Relaxed structures from a DFT study of interstitial Li at the coherent twin boundary on (111) in GaAs (F-43m); a rotation twin

They can include metastable forms, forms that only their symmetry keeps from distorting, and reference structures, such as a clean host or a free molecule. Many lattices were held, and may come from another functional. Learned potentials proposed many of the starting structures, and made any amorphous part.

A periodic cell with the fault and a point defect at one site (120 As, 120 Ga and 1 Li atoms, charge +1), relaxed in r2SCAN:
241
Lattice="12.0318 -6.9465 0 0 13.8931 0 0 0 32.7749" pbc="T T T"
As 6.02 -3.462 2.438
As 10.022 -3.461 2.429
As 0.003 0.006 2.439
As 4.013 0.009 2.431
As 8.022 0.006 2.437
As 2.01 3.483 2.437
As 6.014 3.483 2.439
As 10.034 3.485 2.43
As 4.013 6.949 2.429
As 0.002 6.956 2.437
As 8.023 6.955 2.436
As 2.006 10.431 2.438
Ga 12.028 -4.619 3.225
Ga 2.014 -1.145 3.249
Ga 6.013 -1.146 3.249
Ga 10.03 -1.148 3.25
Ga 4.012 2.318 3.249
Ga 8.028 2.327 3.226
Ga 2.006 5.798 3.25
Ga 6.019 5.799 3.25
Ga 4.013 9.266 3.226
Ga 8.023 -4.623 3.25
Ga 10.027 5.798 3.251
Ga 0.002 9.27 3.251
As 8.016 -4.62 5.709
As 11.982 -4.595 5.687
As 2.012 -1.147 5.722
As 6.01 -1.148 5.721
As 10.02 -1.147 5.708
As 4.01 2.315 5.722
As 8.068 2.349 5.688
As 2.006 5.788 5.708
As 6.017 5.789 5.708
As 10.033 5.798 5.709
As 4.011 9.213 5.687
As 0.007 9.272 5.709
Ga 8.024 -2.309 6.545
Ga 12.027 -2.29 6.54
Ga 1.923 1.213 6.497
Ga 6.096 1.209 6.5
Ga 10.045 1.162 6.54
Ga 4.012 4.64 6.544
Ga 8.027 4.654 6.54
Ga 1.995 8.097 6.541
Ga 6.029 8.098 6.54
Ga 10.009 8.107 6.54
Ga 4.011 11.491 6.499
Ga -0.001 11.583 6.545
Li 3.999 0.013 7.772
As 8.03 -2.316 9.01
As 1.984 1.174 9.013
As 6.032 1.172 9.013
As 10.031 1.158 9.007
As 0.001 4.643 9.007
As 4.01 4.648 9.009
As 8.019 4.642 9.007
As 12.021 4.631 9.01
As 1.999 8.107 9.008
As 6.022 8.107 9.007
As 10.02 8.104 9.007
As 4.01 11.562 9.013
Ga 8.021 -4.628 9.843
Ga 11.992 -4.604 9.849
Ga 10.027 -1.153 9.843
Ga 8.057 2.341 9.848
Ga 12.03 2.319 9.843
Ga 2.003 5.795 9.843
Ga 6.016 5.795 9.843
Ga 10.023 5.793 9.843
Ga 4.01 9.225 9.848
Ga 6.04 -1.168 9.854
Ga 4.009 2.351 9.854
Ga 1.978 12.726 9.855
As 8.022 -4.628 12.289
As 2.004 -1.153 12.295
As 6.014 -1.154 12.295
As 10.028 -1.154 12.289
As 0 2.318 12.291
As 4.01 2.32 12.295
As 8.019 2.319 12.291
As 12.029 2.318 12.289
As 2.004 5.795 12.29
As 6.015 5.794 12.289
As 10.023 5.793 12.289
As 4.01 9.268 12.291
Ga 6.019 -3.472 13.111
Ga 10.024 -3.468 13.111
Ga 4.009 0.004 13.112
Ga 8.025 0.002 13.11
Ga 12.03 0.004 13.113
Ga 2.003 3.482 13.111
Ga 6.016 3.482 13.111
Ga 10.026 3.478 13.11
Ga 4.009 6.95 13.11
Ga 12.025 6.949 13.111
Ga 8.019 6.951 13.112
Ga 2 10.42 13.11
As 12.03 -6.943 15.56
As 6.014 -3.469 15.56
As 10.025 -3.47 15.56
As 4.009 0.004 15.561
As 8.02 0.004 15.559
As 12.03 0.004 15.561
As 2.004 3.477 15.56
As 6.014 3.477 15.56
As 10.024 3.477 15.56
As 4.009 6.951 15.56
As 8.019 6.95 15.561
As 2.003 10.424 15.56
Ga 10.024 -5.785 16.38
Ga 4.008 -2.313 16.38
Ga 8.02 -2.312 16.379
Ga 12.03 -2.312 16.381
Ga 2.002 1.162 16.38
Ga 6.015 1.161 16.38
Ga 10.024 1.161 16.38
Ga 4.009 4.635 16.38
Ga 8.019 4.635 16.38
Ga 12.029 4.634 16.379
Ga 2.003 8.108 16.38
Ga 6.014 8.108 16.381
As 10.025 -5.786 18.832
As 4.009 -2.313 18.831
As 8.02 -2.313 18.831
As 12.031 -2.313 18.832
As 2.004 1.161 18.831
As 6.015 1.16 18.831
As 10.025 1.161 18.832
As 4.009 4.634 18.831
As 8.02 4.634 18.832
As 12.03 4.633 18.831
As 2.004 8.108 18.832
As 6.015 8.107 18.832
Ga 8.019 -4.628 19.649
Ga 12.03 -4.629 19.65
Ga 2.003 -1.155 19.649
Ga 6.014 -1.156 19.649
Ga 10.025 -1.155 19.649
Ga 4.009 2.318 19.649
Ga 8.019 2.318 19.649
Ga 12.03 2.318 19.65
Ga 2.003 5.792 19.649
Ga 6.014 5.791 19.649
Ga 10.025 5.791 19.649
Ga 4.009 9.265 19.65
As 8.02 -4.628 22.101
As 2.004 -1.156 22.101
As 6.015 -1.156 22.101
As 10.026 -1.155 22.101
As -0.001 2.317 22.101
As 4.01 2.318 22.101
As 8.02 2.318 22.101
As 2.004 5.791 22.101
As 6.015 5.791 22.101
As 10.026 5.791 22.101
As -0.001 9.264 22.101
As 4.011 9.265 22.102
Ga 6.015 -3.471 22.926
Ga 10.026 -3.471 22.922
Ga -0.001 0.002 22.926
Ga 4.009 0.002 22.921
Ga 8.02 0.002 22.922
Ga 2.004 3.475 22.922
Ga 6.015 3.476 22.926
Ga 10.026 3.475 22.923
Ga -0.001 6.949 22.925
Ga 4.01 6.949 22.922
Ga 8.021 6.949 22.922
Ga 2.005 10.422 22.923
As 6.016 -3.47 25.394
As 10.026 -3.47 25.391
As 0 0.004 25.393
As 4.01 0.003 25.39
As 8.022 0.003 25.391
As 2.006 3.477 25.391
As 6.016 3.477 25.393
As 10.026 3.477 25.392
As 4.011 6.95 25.391
As 8.022 6.95 25.391
As 0 6.95 25.393
As 2.006 10.423 25.392
Ga 8.022 -4.628 26.209
Ga 2.006 -1.154 26.208
Ga 6.016 -1.153 26.207
Ga 10.027 -1.154 26.209
Ga 0.001 2.32 26.208
Ga 4.011 2.319 26.208
Ga 8.022 2.319 26.209
Ga 2.006 5.793 26.209
Ga 6.017 5.793 26.209
Ga 10.027 5.792 26.209
Ga 0 9.266 26.209
Ga 4.011 9.265 26.209
As 8.023 -4.625 28.665
As 2.007 -1.151 28.663
As 6.017 -1.152 28.663
As 10.029 -1.151 28.665
As 0.001 2.322 28.664
As 4.013 2.321 28.663
As 8.023 2.322 28.665
As 2.007 5.796 28.665
As 6.018 5.795 28.664
As 10.028 5.795 28.665
As 0.001 9.268 28.664
As 4.013 9.268 28.665
Ga 10.029 -5.782 29.479
Ga 4.013 -2.309 29.476
Ga 8.023 -2.308 29.475
Ga 2.007 1.165 29.476
Ga 6.018 1.164 29.476
Ga 10.028 1.164 29.479
Ga 0.003 4.637 29.478
Ga 4.012 4.637 29.474
Ga 8.022 4.638 29.479
Ga 2.007 8.112 29.479
Ga 6.018 8.111 29.478
Ga 0.002 11.584 29.475
As 10.03 -5.781 31.939
As 4.013 -2.308 31.936
As 8.022 -2.306 31.934
As 2.007 1.166 31.936
As 6.019 1.167 31.936
As 10.028 1.166 31.938
As 0.003 4.64 31.938
As 4.013 4.638 31.933
As 8.022 4.639 31.939
As 2.007 8.114 31.939
As 6.018 8.114 31.938
As 0.003 11.587 31.934
Ga 6.019 -3.463 32.75
Ga 10.027 -3.463 32.744
Ga 4.013 0.009 32.742
Ga 8.023 0.008 32.749
Ga 2.01 3.482 32.749
Ga 10.031 3.484 32.745
Ga 4.013 6.953 32.744
Ga 2.007 10.431 32.75
Ga 0.004 0.007 32.751
Ga 6.016 3.481 32.751
Ga 0.002 6.955 32.75
Ga 8.024 6.956 32.751

A periodic cell with the fault and a point defect at one site (120 As, 120 Ga and 1 Li atoms, charge +1), relaxed in r2SCAN:
241
Lattice="12.0318 -6.9465 0 0 13.8931 0 0 0 32.7749" pbc="T T T"
Ga 6.015 -3.473 0.002
Ga 8.028 -0.003 -0.001
Ga 10.026 3.474 -0.001
Ga 8.015 6.943 0
Ga 2.005 10.428 0
Ga 2.005 3.474 0.129
As 10.026 -3.47 2.446
As 0.003 -0.001 2.446
As 4.011 -0.002 2.446
As 8.023 0.001 2.448
As 6.019 3.477 2.446
As 10.028 3.474 2.448
As -0.001 6.948 2.447
As 4.016 6.948 2.446
As 8.023 6.947 2.448
As 2.007 10.421 2.448
As 6.018 -3.472 2.45
As 2.007 3.475 2.531
Ga 8.022 -4.631 3.27
Ga 12.01 -4.643 3.286
Ga 2.008 -1.158 3.272
Ga 6.02 -1.157 3.27
Ga 10.027 -1.155 3.272
Ga 4.037 2.303 3.286
Ga 8.025 2.316 3.269
Ga 2.008 5.818 3.286
Ga 6.02 5.791 3.272
Ga 10.027 5.788 3.269
Ga 0.002 9.265 3.269
Ga 4.013 9.266 3.269
As 8.026 -4.63 5.718
As 2.01 -1.157 5.719
As 6.02 -1.156 5.718
As 10.03 -1.156 5.719
As 0 2.315 5.73
As 4.018 2.314 5.73
As 8.025 2.317 5.718
As 2.009 5.794 5.73
As 6.021 5.791 5.72
As 10.031 5.79 5.718
As 0.004 9.263 5.718
As 4.015 9.263 5.718
Ga 4.016 -2.314 6.544
Ga 8.025 -2.315 6.544
Ga 2.009 1.156 6.547
Ga 6.025 1.157 6.55
Ga 10.031 1.16 6.544
Ga 0.002 4.634 6.547
Ga 4.018 4.634 6.547
Ga 8.027 4.632 6.544
Ga 2.009 8.111 6.549
Ga 6.02 8.107 6.544
Ga 10.027 8.102 6.55
Ga 0.004 11.579 6.543
As 10.029 -5.79 9.012
As 4.015 -2.315 9.008
As 8.025 -2.315 9.008
As 2.009 1.158 9.01
As 6.021 1.157 9.012
As 10.031 1.158 9.008
As 0.004 4.632 9.011
As 4.015 4.631 9.01
As 8.025 4.631 9.008
As 2.009 8.107 9.012
As 6.019 8.105 9.008
As 0.003 11.579 9.008
Ga 8.023 -4.631 9.83
Ga 2.009 -1.158 9.828
Ga 6.02 -1.159 9.829
Ga 10.029 -1.157 9.829
Ga 0.002 2.316 9.829
Ga 4.014 2.315 9.829
Ga 8.026 2.316 9.829
Ga 2.009 5.79 9.829
Ga 6.02 5.789 9.828
Ga 10.029 5.787 9.83
Ga 0.003 9.264 9.829
Ga 4.014 9.263 9.83
As 8.024 -4.631 12.281
As 2.009 -1.158 12.279
As 6.018 -1.158 12.28
As 10.029 -1.158 12.28
As 0.002 2.316 12.28
As 4.013 2.315 12.281
As 8.025 2.315 12.28
As 2.008 5.788 12.28
As 6.018 5.789 12.28
As 10.029 5.788 12.281
As 0.002 9.263 12.28
As 4.014 9.262 12.281
Ga 6.019 -3.473 13.095
Ga 10.028 -3.474 13.097
Ga 0.002 -0.001 13.092
Ga 4.012 0 13.096
Ga 8.023 -0.001 13.096
Ga 2.007 3.473 13.097
Ga 6.019 3.473 13.092
Ga 10.028 3.473 13.097
Ga 0.002 6.946 13.092
Ga 4.012 6.946 13.097
Ga 8.023 6.946 13.096
Ga 2.007 10.419 13.096
As 0.001 0 15.548
As 6.017 3.473 15.548
As 0.001 6.946 15.548
As 6.017 -3.473 15.55
As 10.027 -3.473 15.552
As 4.011 0 15.551
As 8.022 0 15.551
As 2.006 3.473 15.552
As 10.027 3.473 15.552
As 4.011 6.947 15.552
As 8.022 6.947 15.552
As 2.006 10.42 15.551
Ga 10.027 -5.79 16.365
Ga 4.011 -2.316 16.366
Ga 8.021 -2.316 16.366
Ga 2.005 1.157 16.365
Ga 6.016 1.158 16.365
Ga 10.027 1.157 16.365
Ga 0 4.632 16.365
Ga 4.012 4.63 16.365
Ga 8.02 4.631 16.365
Ga 2.005 8.104 16.365
Ga 6.016 8.105 16.366
Ga 0 11.579 16.365
As 10.025 -5.789 18.823
As 8.02 -2.316 18.823
As 12.031 -2.315 18.822
As 2.004 1.157 18.822
As 6.015 1.158 18.822
As 10.025 1.157 18.822
As 4.01 4.631 18.823
As 8.019 4.631 18.822
As 2.004 8.104 18.822
As 6.015 8.104 18.823
As -0.001 11.577 18.823
As 4.009 11.577 18.823
Ga 8.02 -4.631 19.635
Ga 12.03 -4.631 19.634
Ga 6.014 -1.158 19.635
Ga 10.025 -1.158 19.637
Ga 4.009 2.315 19.634
Ga 8.02 2.316 19.635
Ga 12.03 2.315 19.635
Ga 2.004 5.788 19.634
Ga 6.014 5.788 19.637
Ga 10.025 5.788 19.635
Ga 4.009 9.261 19.635
Ga 2.003 12.735 19.637
As 8.019 -4.63 22.093
As 12.029 -4.631 22.092
As 6.012 -1.158 22.093
As 10.023 -1.158 22.095
As 4.008 2.315 22.092
As 8.019 2.317 22.093
As 12.028 2.315 22.093
As 2.003 5.788 22.092
As 6.014 5.79 22.096
As 10.024 5.788 22.093
As 4.008 9.261 22.093
As 2.003 12.734 22.096
Ga 12.028 -6.946 22.909
Ga 10.024 -3.474 22.912
Ga 4.007 0.001 22.912
Ga 8.015 0.001 22.908
Ga 12.03 -0.001 22.908
Ga 2.002 3.473 22.906
Ga 6.012 3.472 22.909
Ga 10.023 3.473 22.913
Ga 4.006 6.946 22.913
Ga 8.021 6.948 22.91
Ga 2.002 10.416 22.91
Ga 6.012 10.42 22.91
As 12.027 -6.945 25.386
As 6.014 -3.473 25.385
As 10.025 -3.477 25.388
As 4.011 0.001 25.388
As 8.012 0.004 25.381
As 2.003 3.473 25.382
As 6.013 3.47 25.386
As 10.025 3.473 25.387
As 0 6.947 25.385
As 4.005 6.948 25.389
As 8.025 6.95 25.382
As 2.003 10.412 25.382
Ga 8.018 -4.63 26.205
Ga 6.014 -1.16 26.204
Ga 10.02 -1.155 26.175
Ga 0.003 2.318 26.199
Ga 4.005 2.318 26.199
Ga 8.021 2.318 26.204
Ga 12.029 2.315 26.204
Ga 2.003 5.783 26.199
Ga 6.018 5.791 26.177
Ga 10.026 5.787 26.205
Ga 4.012 9.264 26.204
Ga 2.003 12.73 26.177
As 9.958 -1.119 28.637
As 6.077 5.826 28.638
As 2.003 12.663 28.638
As 8.026 -4.625 28.663
As 6.004 -1.154 28.663
As 0.001 2.319 28.67
As 4.003 2.319 28.67
As 8.01 2.322 28.662
As 12.029 2.306 28.662
As 2.001 5.784 28.67
As 10.033 5.793 28.662
As 4.009 9.253 28.662
Ga 11.92 -2.252 29.444
Ga 2.003 1.037 29.445
Ga 4.113 4.693 29.445
Ga 7.995 -2.32 29.497
Ga 6.017 1.156 29.499
Ga 10.016 1.183 29.496
Ga 8.043 4.627 29.496
Ga 12.014 4.613 29.496
Ga 2.003 8.109 29.499
Ga 6.022 8.128 29.497
Ga 10.02 8.102 29.499
Ga 4.024 11.559 29.497
Li 1.996 3.479 30.324
As 4.01 -2.314 31.948
As 8.02 -2.316 31.948
As 2.005 1.163 31.943
As 6.022 1.154 31.948
As 10.027 1.158 31.947
As 0.001 4.629 31.943
As 4.005 4.63 31.943
As 8.019 4.63 31.947
As 2.004 8.113 31.948
As 6.014 8.104 31.948
As 10.019 8.101 31.948
As -0.001 11.58 31.947
Ga 10.019 -3.484 32.77
Ga 4.023 0.001 32.77
Ga 6.021 3.464 32.771
Ga 12.02 6.947 32.771
Ga 0.006 6.957 32.771
Ga 4.004 6.958 32.771

A periodic cell with the fault and a point defect at one site (120 As, 120 Ga and 1 Li atoms, charge +1), relaxed in r2SCAN:
241
Lattice="12.0318 -6.9465 0 0 13.8931 0 0 0 32.7749" pbc="T T T"
As 6.008 -3.468 2.437
As 9.963 -3.436 2.412
As 0.007 0.005 2.444
As 4.007 0.005 2.442
As 8.014 0.007 2.436
As 2.007 3.468 2.442
As 6.083 3.512 2.409
As 10.037 3.479 2.437
As 0 6.937 2.437
As 4.012 6.938 2.437
As 8.031 6.953 2.437
As 2.006 10.348 2.412
Ga 11.928 -4.569 3.219
Ga 4.121 2.379 3.216
Ga 2.008 12.615 3.219
Ga 6.02 -1.158 3.272
Ga 10.019 -1.134 3.27
Ga 8.048 2.312 3.271
Ga 12.017 2.298 3.27
Ga 2.007 5.793 3.273
Ga 6.026 5.813 3.271
Ga 10.026 5.788 3.273
Ga 4.028 9.244 3.27
Ga 7.998 9.258 3.271
Li 2.013 1.167 4.099
As 8.023 -4.631 5.72
As 2.007 -1.153 5.714
As 6.023 -1.162 5.719
As 10.028 -1.159 5.719
As 0.005 2.313 5.715
As 4.009 2.313 5.713
As 8.023 2.315 5.719
As 2.006 5.794 5.72
As 6.017 5.789 5.719
As 10.022 5.785 5.72
As 0.002 9.263 5.719
As 4.011 9.262 5.719
Ga 4.023 -2.317 6.547
Ga 6.025 1.148 6.546
Ga 0.006 4.64 6.547
Ga 4.008 4.641 6.546
Ga 12.023 4.63 6.547
Ga 10.022 8.095 6.547
Ga 8.027 -2.319 6.552
Ga 10.029 1.157 6.552
Ga 8.018 4.628 6.552
Ga 2.006 8.109 6.551
Ga 6.017 8.105 6.552
Ga 2.008 1.157 6.683
As 8.022 -2.316 9.013
As 6.02 1.156 9.009
As 10.028 1.157 9.014
As 0 4.633 9.011
As 4.012 4.633 9.009
As 8.023 4.63 9.014
As 2.006 8.103 9.013
As 6.016 8.103 9.014
As 10.025 8.103 9.01
As -0.001 11.575 9.01
As 4.013 11.575 9.01
As 2.007 1.157 9.095
Ga 8.019 -4.631 9.836
Ga 6.017 -1.159 9.837
Ga 10.025 -1.157 9.837
Ga 8.024 2.316 9.837
Ga 2.006 5.789 9.837
Ga 6.019 5.788 9.837
Ga 10.027 5.788 9.837
Ga 0 9.259 9.837
Ga 4.011 9.258 9.837
Ga 12.008 -4.618 9.852
Ga 4.036 2.329 9.851
Ga 2.006 12.707 9.853
As 8.022 -4.632 12.285
As 12.028 -4.631 12.296
As 6.017 -1.16 12.285
As 10.028 -1.158 12.285
As 4.015 2.316 12.295
As 8.021 2.314 12.285
As 2.006 5.789 12.285
As 6.016 5.787 12.286
As 10.026 5.788 12.285
As 0 9.261 12.285
As 4.011 9.261 12.286
As 2.005 12.73 12.296
Ga 10.022 -3.472 13.109
Ga 4.013 -0.003 13.105
Ga 8.022 -0.001 13.104
Ga 2.005 3.475 13.105
Ga 6.02 3.474 13.111
Ga 10.026 3.472 13.103
Ga 0 6.946 13.105
Ga 4.011 6.945 13.104
Ga 8.021 6.946 13.104
Ga 12.029 6.943 13.108
Ga 2.005 10.413 13.11
Ga 6.016 10.417 13.105
As 6.017 -3.475 15.556
As 10.026 -3.474 15.56
As 4.012 -0.002 15.557
As 8.022 -0.001 15.556
As 2.006 3.472 15.557
As 6.018 3.472 15.56
As 10.027 3.472 15.556
As 0.001 6.945 15.556
As 4.011 6.945 15.556
As 8.022 6.945 15.556
As 2.006 10.416 15.56
As 0 13.891 15.558
Ga 8.02 -2.316 16.376
Ga 2.006 1.156 16.374
Ga 6.017 1.156 16.375
Ga 10.027 1.156 16.374
Ga 0 4.63 16.375
Ga 4.011 4.63 16.375
Ga 8.023 4.63 16.376
Ga 2.005 8.101 16.376
Ga 6.016 8.103 16.374
Ga 10.026 8.103 16.375
Ga -0.001 11.575 16.375
Ga 4.011 11.575 16.374
As 10.026 -5.789 18.829
As 4.011 -2.315 18.828
As 8.021 -2.315 18.829
As 2.006 1.158 18.827
As 6.016 1.158 18.829
As 10.027 1.158 18.827
As 0 4.631 18.829
As 4.011 4.632 18.829
As 8.022 4.632 18.83
As 2.005 8.104 18.829
As 6.016 8.105 18.828
As 0 11.578 18.829
Ga 8.02 -4.631 19.644
Ga 2.005 -1.158 19.643
Ga 6.016 -1.158 19.645
Ga 10.027 -1.157 19.644
Ga 0 2.315 19.643
Ga 4.011 2.316 19.643
Ga 8.021 2.316 19.644
Ga 2.005 5.789 19.645
Ga 6.016 5.789 19.644
Ga 10.026 5.789 19.645
Ga -0.001 9.262 19.644
Ga 4.011 9.263 19.644
As 8.02 -4.63 22.098
As 12.031 -4.629 22.097
As 2.004 -1.156 22.097
As 6.015 -1.156 22.099
As 10.026 -1.156 22.098
As 4.01 2.317 22.097
As 8.02 2.317 22.098
As 2.004 5.79 22.099
As 6.015 5.791 22.098
As 10.025 5.79 22.099
As -0.001 9.264 22.098
As 4.01 9.263 22.098
Ga 6.014 -3.472 22.919
Ga 10.025 -3.472 22.918
Ga -0.001 0.002 22.917
Ga 4.009 0.001 22.917
Ga 8.02 0.002 22.918
Ga 12.03 0.002 22.919
Ga 2.004 3.474 22.917
Ga 6.014 3.475 22.918
Ga 10.025 3.475 22.919
Ga 4.009 6.948 22.918
Ga 8.02 6.948 22.919
Ga 2.004 10.421 22.918
As 6.016 -3.471 25.389
As 10.026 -3.471 25.389
As 0 0.003 25.387
As 4.009 0.003 25.388
As 8.021 0.002 25.389
As 2.005 3.475 25.387
As 6.015 3.476 25.389
As 10.025 3.476 25.39
As -0.001 6.95 25.389
As 4.01 6.949 25.389
As 8.02 6.949 25.39
As 2.005 10.422 25.389
Ga 8.021 -4.629 26.205
Ga 2.005 -1.155 26.202
Ga 6.015 -1.155 26.201
Ga 10.027 -1.155 26.205
Ga 0 2.318 26.202
Ga 4.01 2.319 26.202
Ga 8.02 2.318 26.205
Ga 2.005 5.791 26.201
Ga 6.015 5.791 26.205
Ga 10.027 5.792 26.202
Ga -0.001 9.265 26.205
Ga 4.011 9.265 26.205
As 8.02 -4.628 28.663
As 12.03 -4.628 28.66
As 2.004 -1.155 28.66
As 6.014 -1.154 28.658
As 10.026 -1.155 28.663
As 4.01 2.319 28.66
As 8.019 2.319 28.663
As 12.03 2.319 28.663
As 2.004 5.791 28.658
As 6.014 5.792 28.663
As 10.027 5.793 28.658
As 4.01 9.266 28.663
Ga 10.027 -5.786 29.473
Ga 4.01 -2.311 29.472
Ga 8.019 -2.311 29.47
Ga 2.004 1.161 29.465
Ga 6.014 1.159 29.472
Ga 10.025 1.161 29.474
Ga 0.001 4.634 29.473
Ga 4.008 4.635 29.473
Ga 8.023 4.636 29.47
Ga 2.005 8.106 29.469
Ga 6.015 8.107 29.475
Ga -0.001 11.582 29.473
As 10.026 -5.79 31.936
As 4.013 -2.312 31.936
As 8.014 -2.31 31.93
As 2.004 1.159 31.927
As 6.016 1.156 31.935
As 10.027 1.16 31.936
As 0.002 4.635 31.936
As 4.007 4.635 31.936
As 8.028 4.637 31.93
As 12.029 4.636 31.936
As 2.005 8.099 31.929
As 6.015 8.107 31.936
Ga 10.022 -3.469 32.724
Ga 0.005 0.006 32.746
Ga 4.005 0.005 32.743
Ga 2.005 3.469 32.743
Ga 6.021 3.478 32.72
Ga 2.005 10.417 32.723
Ga 6.016 -3.473 32.752
Ga 8.024 0.003 32.752
Ga 12.03 0.003 32.752
Ga 10.027 3.474 32.752
Ga 4.012 6.95 32.752
Ga 8.02 6.95 32.752
